Relaxed structures: WB2

Superlattices of WB2 and NbB2 were built with (0001) interfaces. Each has n planes of W and then n of Nb, and n was varied. Each stands free: its atoms and lattice relaxed, so the two kinds of layer share one in-plane lattice. The two pure crystals are given unstrained, in the same structure.

NbWB4 (R3m), 1 + 1 superlattice, relaxed in PBEsol (VASP):
{"group": "R3m", "cell": {"a": 3.02, "c": 21.342}, "sites": [["B", "3a", 0, 0, 0.1826], ["B", "3a", 0, 0, 0.3314], ["B", "3a", 0, 0, 0.6657], ["B", "3a", 0, 0, 0.8211], ["Nb", "3a", 0, 0, 0.0754], ["W", "3a", 0, 0, 0.9238]]}

NbWB4 (R-3m), 2 + 2 superlattice, relaxed in PBEsol (VASP):
{"group": "R-3m", "cell": {"a": 3.019, "c": 42.776}, "sites": [["B", "6c", 0, 0, 0.0885], ["B", "6c", 0, 0, 0.1668], ["B", "6c", 0, 0, 0.334], ["B", "6c", 0, 0, 0.4078], ["Nb", "6c", 0, 0, 0.4612], ["W", "6c", 0, 0, 0.0371]]}

NbB2 (R-3m), relaxed in r2SCAN (VASP):
{"group": "R-3m", "cell": {"a": 3.057, "c": 21.959}, "sites": [["B", "6c", 0, 0, 0.1796], ["B", "6c", 0, 0, 0.334], ["Nb", "6c", 0, 0, 0.0763]]}

NbB2 (R-3m), relaxed in PBEsol (VASP):
{"group": "R-3m", "cell": {"a": 3.043, "c": 21.814}, "sites": [["B", "6c", 0, 0, 0.1799], ["B", "6c", 0, 0, 0.3339], ["Nb", "6c", 0, 0, 0.076]]}
